Relaxed surfaces of SiO4Cu28 (P-43m)

Miller indices refer to the conventional cell with roughly a = 7.3 Å. A slab's termination, or an adsorbate's site, needn't be the most stable one. Unless it was free, the lattice is the bulk crystal's, which may come from another functional.

A (100) slab (56 Cu, 8 O and 2 Si atoms), relaxed in r2SCAN with the first 33 atoms held:
66
Lattice="7.3195 0 0 0 7.3195 0 0 0 26.9758" pbc="T T F"
Cu 2.762 0.935 10.79
Cu 0.935 2.762 10.79
Cu 4.554 2.765 10.793
Cu 2.765 4.554 10.793
Cu 6.385 4.558 10.79
Cu 4.558 6.385 10.79
Cu 6.361 0.958 10.932
Cu 0.958 6.361 10.932
Cu 0.958 0.958 12.445
Cu 6.361 6.361 12.445
Cu 4.558 0.935 12.586
Cu 2.765 2.765 12.583
Cu 6.385 2.762 12.586
Cu 0.935 4.558 12.586
Cu 4.554 4.554 12.583
Cu 2.762 6.385 12.586
O 0.926 0.926 14.422
Cu 2.903 0.958 14.389
Cu 4.558 2.762 14.413
Cu 0.958 2.903 14.389
Cu 6.361 4.416 14.389
Cu 2.762 4.558 14.413
Cu 4.416 6.361 14.389
O 6.394 6.394 14.422
Si 0 0 15.348
O 6.394 0.926 16.274
Cu 4.416 0.958 16.306
Cu 2.762 2.762 16.283
Cu 6.361 2.903 16.306
Cu 0.958 4.416 16.306
Cu 4.558 4.558 16.283
O 0.926 6.394 16.274
Cu 2.903 6.361 16.306
O 0.943 0.943 6.809
O 6.376 6.376 6.809
Cu 2.801 0.948 7.359
Cu 0.948 2.801 7.359
Cu 4.524 2.795 7.409
Cu 2.795 4.524 7.409
Cu 6.371 4.519 7.359
Cu 4.519 6.371 7.359
Si 0 0 7.737
O 6.429 0.89 8.788
O 0.89 6.429 8.788
Cu 4.482 0.923 9.06
Cu 2.738 2.738 9.08
Cu 6.397 2.838 9.06
Cu 0.923 4.482 9.06
Cu 4.581 4.581 9.08
Cu 2.838 6.397 9.06
Cu 2.759 0.941 18.103
Cu 0.941 2.759 18.103
Cu 4.554 2.766 18.106
Cu 2.766 4.554 18.106
Cu 6.379 4.56 18.103
Cu 4.56 6.379 18.103
Cu 6.399 0.92 18.252
Cu 0.92 6.399 18.252
Cu 4.543 0.92 19.797
Cu 0.966 0.966 19.789
Cu 2.755 2.755 19.806
Cu 6.399 2.776 19.797
Cu 0.92 4.543 19.797
Cu 4.564 4.564 19.806
Cu 2.776 6.399 19.797
Cu 6.353 6.353 19.789

A (111) slab (84 Cu, 12 O and 3 Si atoms), relaxed in r2SCAN with the first 33 atoms held:
99
Lattice="10.3513 0 0 5.1756 8.9645 0 0 0 25.9091" pbc="T T F"
Cu 10.351 4.389 11.296
Cu 8.976 6.77 11.296
Cu 11.726 6.77 11.296
Cu 5.176 0.03 11.43
Cu 3.91 2.258 11.449
Cu 6.441 2.258 11.449
Cu 5.176 4.449 11.449
Cu 2.614 4.467 11.43
Cu 7.738 4.467 11.43
Cu 8.996 2.37 11.529
Cu 11.707 2.37 11.529
Cu 6.551 6.605 11.529
Cu 14.152 6.605 11.529
Cu 7.906 8.953 11.529
Cu 12.796 8.953 11.529
O 10.351 5.976 12.475
Cu 3.884 0.776 13.539
Cu 6.467 0.776 13.539
Cu 10.351 2.823 13.509
Cu 2.614 2.976 13.539
Cu 5.176 2.988 13.515
Cu 7.738 2.976 13.539
Cu 3.906 5.213 13.539
Cu 6.446 5.213 13.539
Cu 7.621 7.553 13.509
Cu 13.082 7.553 13.509
Cu 1.292 0.746 13.581
Cu 9.059 0.746 13.581
Cu 5.176 7.473 13.581
Si 10.351 5.976 14.079
O 10.351 4.465 14.613
O 9.042 6.732 14.613
O 11.661 6.732 14.613
Cu 1.531 0.884 7.245
Cu 8.82 0.884 7.245
Cu 5.176 7.197 7.245
Cu 10.351 3.067 7.312
Cu 9.063 5.232 7.317
Cu 11.64 5.232 7.317
Cu 7.832 7.431 7.312
Cu 12.871 7.431 7.312
Cu 10.351 7.464 7.317
Cu 3.911 0.679 7.358
Cu 6.44 0.679 7.358
Cu 2.544 3.048 7.358
Cu 7.808 3.048 7.358
Cu 3.808 5.238 7.358
Cu 6.543 5.238 7.358
O 0 0 8.105
Cu 2.76 1.593 9.318
Cu 7.591 1.593 9.318
Cu 9.047 3.762 9.347
Cu 11.656 3.762 9.347
Cu 5.176 5.778 9.318
Cu 7.781 5.954 9.347
Cu 10.351 5.976 9.306
Cu 12.922 5.954 9.347
Cu 9.086 8.214 9.347
Cu 11.617 8.214 9.347
Cu 5.176 1.524 9.355
Cu 3.907 3.72 9.355
Cu 6.444 3.72 9.355
Si 0 0 9.747
O 1.303 0.752 10.311
O 9.048 0.752 10.311
O 5.176 7.46 10.311
Cu 2.578 1.488 15.617
Cu 5.176 1.464 15.566
Cu 7.774 1.488 15.617
Cu 10.351 1.469 15.644
Cu 3.855 3.75 15.566
Cu 6.496 3.75 15.566
Cu 5.176 5.988 15.617
Cu 6.448 8.23 15.644
Cu 14.255 8.23 15.644
Cu 8.917 3.663 15.735
Cu 11.786 3.663 15.735
Cu 7.631 5.89 15.735
Cu 13.072 5.89 15.735
Cu 9.066 8.375 15.735
Cu 11.637 8.375 15.735
O 5.176 2.988 16.776
Cu 10.351 4.525 17.617
Cu 9.095 6.702 17.617
Cu 11.608 6.702 17.617
Cu 0 0 17.688
Cu 9.106 2.209 17.65
Cu 11.596 2.209 17.65
Cu 6.466 6.782 17.65
Cu 14.236 6.782 17.65
Cu 7.711 8.938 17.65
Cu 12.991 8.938 17.65
Cu 7.832 4.522 17.833
Cu 12.87 4.522 17.833
Cu 10.351 8.885 17.833
Si 5.176 2.988 18.479
O 5.176 1.421 18.888
O 3.818 3.772 18.888
O 6.533 3.772 18.888

A (110) slab (56 Cu, 8 O and 2 Si atoms), relaxed in r2SCAN:
66
Lattice="7.3195 0 0 0 10.3513 0 0 0 24.4395" pbc="T T F"
Cu 2.856 1.226 7.339
Cu 6.294 1.228 7.346
Cu 2.856 9.125 7.339
Cu 6.294 9.123 7.346
O 6.32 5.176 7.999
Cu 0.917 0 8.281
Cu 0.897 2.306 8.346
Cu 0.897 8.045 8.346
Cu 4.587 0 8.504
Cu 4.584 2.532 8.53
Cu 4.543 5.176 8.545
Cu 4.584 7.819 8.53
Si 7.239 5.176 9.301
O 0.922 3.888 9.373
O 0.922 6.463 9.373
Cu 2.761 1.267 9.744
Cu 2.862 3.842 9.68
Cu 2.862 6.51 9.68
Cu 2.761 9.084 9.744
Cu 6.399 1.259 9.773
Cu 6.399 9.092 9.773
O 6.444 5.176 10.741
Cu 0.94 0 10.95
Cu 4.566 0 11.007
Cu 0.937 2.526 10.987
Cu 4.567 2.568 10.988
Cu 4.436 5.176 10.984
Cu 0.937 7.826 10.987
Cu 4.567 7.783 10.988
Cu 2.726 1.299 12.217
Cu 6.418 1.352 12.22
Cu 6.418 3.824 12.22
Cu 2.726 3.877 12.222
Cu 2.726 6.474 12.222
Cu 6.418 6.527 12.22
Cu 6.418 9 12.22
Cu 2.726 9.053 12.217
Cu 4.566 5.176 13.433
Cu 4.436 0 13.456
Cu 0.937 2.65 13.452
Cu 4.567 2.608 13.452
Cu 0.94 5.176 13.49
Cu 0.937 7.701 13.452
Cu 4.567 7.744 13.452
O 6.444 0 13.699
Cu 2.761 3.909 14.696
Cu 6.399 3.916 14.667
Cu 2.761 6.443 14.696
Cu 6.399 6.435 14.667
Cu 2.862 1.334 14.759
Cu 2.862 9.017 14.759
Si 7.239 0 15.139
O 0.922 1.288 15.066
O 0.922 9.064 15.066
Cu 4.543 0 15.895
Cu 4.584 2.644 15.91
Cu 4.587 5.176 15.935
Cu 4.584 7.708 15.91
Cu 0.897 2.869 16.094
Cu 0.897 7.482 16.094
Cu 0.917 5.176 16.158
O 6.32 0 16.44
Cu 2.856 3.949 17.101
Cu 6.294 3.947 17.094
Cu 2.856 6.402 17.101
Cu 6.294 6.404 17.094
